Relaxed structures from a DFT study of the aqueous equilibrium [Ga(NH3)5(H2O)]³⁺ + NH3 ⇌ [Ga(NH3)6]³⁺ + H2O

They can include metastable forms and fragments. Learned potentials proposed many of the starting structures.

A dissolved species (1 Ga, 18 H and 6 N atoms, charge +3, singlet), relaxed in B3LYP-D4 in a continuum of water:
25
pbc="F F F"
Ga 0 -0.001 -0.002
N -1.299 1.533 -0.625
H -1.377 1.608 -1.644
H -1.008 2.456 -0.288
H -2.252 1.387 -0.274
N -1.443 -1.441 -0.522
H -1.02 -2.244 -0.999
H -2.163 -1.077 -1.154
H -1.938 -1.819 0.292
N 1.529 1.366 0.472
H 1.379 2.291 0.057
H 1.633 1.515 1.48
H 2.442 1.045 0.134
N 1.21 -1.577 0.685
H 0.68 -2.23 1.273
H 2.002 -1.259 1.253
H 1.607 -2.136 -0.077
N -0.795 0.228 1.933
H -1.753 -0.129 2.013
H -0.248 -0.252 2.654
H -0.834 1.214 2.211
N 0.8 -0.109 -1.946
H 0.159 -0.541 -2.619
H 1.67 -0.648 -1.989
H 1.02 0.822 -2.316

A dissolved species (1 Ga, 18 H and 6 N atoms, charge +3, singlet), relaxed in B3LYP-D4 in a continuum of water:
25
pbc="F F F"
Ga 0 0 0.003
N -0.756 1.155 -1.587
H -0.682 2.163 -1.412
H -0.243 0.977 -2.456
H -1.742 0.969 -1.792
N 0.847 -1.191 1.518
H 0.196 -1.897 1.876
H 1.668 -1.703 1.18
H 1.161 -0.649 2.33
N -0.216 1.588 1.367
H -0.848 2.319 1.026
H 0.67 2.053 1.588
H -0.602 1.267 2.26
N 0.166 -1.661 -1.277
H -0.396 -1.569 -2.129
H -0.145 -2.526 -0.822
H 1.129 -1.829 -1.584
N -1.956 -0.592 0.505
H -2.355 -1.261 -0.161
H -2.599 0.206 0.529
H -2.014 -1.035 1.427
N 1.914 0.701 -0.522
H 1.922 1.719 -0.644
H 2.629 0.492 0.181
H 2.252 0.304 -1.404

A dissolved species with 12 outer waters (1 Ga, 42 H, 6 N and 12 O atoms, charge +3, singlet), relaxed in B3LYP-D4 in a continuum of water:
61
pbc="F F F"
Ga -0.538 0.413 -0.123
N -1.522 1.944 -1.181
H -1.985 1.567 -2.014
H -0.86 2.657 -1.517
H -2.239 2.429 -0.636
N -1.932 -0.971 -0.887
H -2.327 -0.659 -1.78
H -2.7 -1.151 -0.23
H -1.492 -1.876 -1.072
N 0.918 1.754 0.597
H 0.927 2.633 0.074
H 0.785 1.999 1.581
H 1.862 1.346 0.52
N 0.371 -1.212 0.83
H -0.238 -1.641 1.538
H 1.242 -0.977 1.31
H 0.584 -1.945 0.142
N -1.693 0.801 1.572
H -2.497 0.165 1.645
H -1.129 0.669 2.426
H -2.056 1.757 1.597
N 0.712 0.143 -1.802
H 0.328 -0.512 -2.49
H 1.629 -0.227 -1.539
H 0.881 1.019 -2.3
O -3.476 -1.654 1.662
H -4.305 -1.671 2.162
H -2.772 -1.898 2.308
O 3.476 0.255 0.48
H 4.371 0.596 0.338
H 3.396 -0.541 -0.102
O 3.2 -1.943 -1.128
H 3.658 -1.911 -1.981
H 2.343 -2.402 -1.306
O -0.569 -2.159 -3.718
H -0.046 -2.174 -4.534
H -1.15 -1.362 -3.793
O -2.051 0.157 -3.742
H -2.801 0.199 -4.353
H -1.412 0.845 -4.062
O -0.268 2.061 -4.545
H 0.093 2.612 -3.813
H 0.51 1.68 -4.98
O 0.738 -3.116 -1.486
H 0.265 -2.82 -2.299
H 0.72 -4.085 -1.506
O 0.074 0.134 3.844
H 0.082 0.537 4.741
H 1.018 0.047 3.569
O 0.651 3.607 -2.404
H 1.557 3.404 -2.121
H 0.654 4.559 -2.587
O -1.288 -2.129 3.247
H -0.801 -1.345 3.609
H -1.138 -2.855 3.868
O 2.721 -0.131 3.088
H 3.104 -0.97 3.383
H 3.048 -0.008 2.164
O 0.079 1.262 6.384
H -0.113 2.213 6.383
H -0.595 0.881 6.969
